Relaxed point defects in In2TeSe (R3m)

Each is one defect in a periodic cell, named by the atoms that it adds and removes. Nearby atoms may have rearranged, and its site needn't be the most stable one. Unless it was free, the lattice is the bulk crystal's, which may come from another functional.

One Te vacancy (In24Se12Te11, charge -1, atomic moments summing to 0.6 μB), relaxed in r2SCAN+rVV10:
47
Lattice="-8.3423 2.4082 -8.6493 -2.0856 -8.4287 -8.6493 -10.4278 1.2041 8.6493" pbc="T T T"
In -10.154 -5.606 -14.479
Te -12.506 -4.781 -13.046
Se -8.348 -0.013 -9.859
Se -4.193 -7.209 -9.839
Se -6.295 -3.655 -9.836
Se -14.579 -3.595 -9.838
Se -10.414 -3.618 -9.79
In -16.719 -4.82 -8.673
In -20.825 -4.801 -8.634
In -12.521 -4.815 -8.625
In -8.346 -4.824 -8.566
In -4.19 -4.824 -8.621
In -14.592 -1.199 -8.62
In -10.418 -1.179 -8.635
In -16.927 -4.465 -5.865
In -6.266 -1.145 -5.902
In -12.505 -4.807 -5.84
In -8.335 -4.813 -5.782
In -4.194 -4.779 -5.831
In -18.766 -1.965 -5.811
In -14.576 -1.204 -5.824
In -10.364 -1.061 -5.844
Te -1.963 -3.756 -4.495
Te -16.819 -0.208 -4.46
Te -4.215 0.181 -4.525
Te -8.25 0.255 -4.487
Te -8.368 -7.276 -4.404
Te -14.614 -3.627 -4.413
Te -10.418 -3.517 -4.418
Te -6.252 -3.52 -4.381
Te -12.506 0.028 -4.375
Se -10.431 -6.053 -1.336
Se -4.17 -2.394 -1.193
Se -14.6 1.158 -1.213
Se -12.502 -2.442 -1.126
Se -8.373 -2.426 -1.14
Se -10.434 1.191 -1.14
Se -6.286 1.213 -1.142
In -16.698 -0.022 -0.036
In -12.534 -0.027 0.037
In -4.164 0.008 0.011
In -10.428 -3.746 0.079
In -8.355 -0.03 0.054
In -8.389 -0.132 2.841
In -12.513 -0.022 2.825
In -4.138 0.015 2.798
Te -10.426 1.201 4.256

In in place of one Se atom (In25Se11Te12, charge +3), relaxed in r2SCAN+rVV10:
48
Lattice="-8.3423 2.4082 -8.6493 -2.0856 -8.4287 -8.6493 -10.4278 1.2041 8.6493" pbc="T T T"
In -10.378 -5.969 -14.328
Te -12.53 -4.788 -12.999
Te -8.323 -4.8 -12.878
Se -14.632 -3.631 -9.868
Se -10.427 -3.609 -9.891
Se -6.237 -3.577 -9.868
Se -4.183 -7.218 -9.815
Se -8.347 0.055 -9.779
In -12.49 -4.831 -8.714
In -8.322 -4.797 -8.702
In -10.456 -1.245 -8.669
In -4.203 -4.805 -8.613
In -6.253 -1.204 -8.617
In -8.52 2.36 -8.476
In -16.435 -4.953 -8.444
In -12.545 -4.8 -5.933
In -8.28 -4.771 -5.92
In -14.59 -1.199 -5.874
In -10.438 -1.111 -5.862
In -4.208 -4.798 -5.826
In -6.245 -1.223 -5.828
In -12.444 2.381 -5.843
In -16.694 -4.806 -5.65
In -18.749 -1.243 -5.717
Te -10.429 -3.634 -4.464
Te -8.379 -7.185 -4.443
Te -14.542 -3.588 -4.377
Te -2.091 -3.61 -4.389
Te -16.653 0.024 -4.388
Te -12.529 0 -4.379
Te -8.338 -0.012 -4.385
Te -6.275 -3.607 -4.345
Te -4.173 -0.033 -4.331
In -10.415 -5.93 -2.429
Se -8.398 -2.449 -1.223
Se -4.183 -2.404 -1.178
Se -14.61 1.233 -1.187
Se -10.431 1.191 -1.235
Se -6.261 1.214 -1.231
Se -12.498 -2.434 -1.138
In -8.34 -0.001 -0.057
In -6.281 -3.619 -0.019
In -12.481 0.019 -0.008
In -4.223 0.004 -0.002
In -10.43 -3.53 0.118
In -8.329 -0.039 2.727
In -12.588 -0.03 2.799
Te -10.392 1.221 4.197
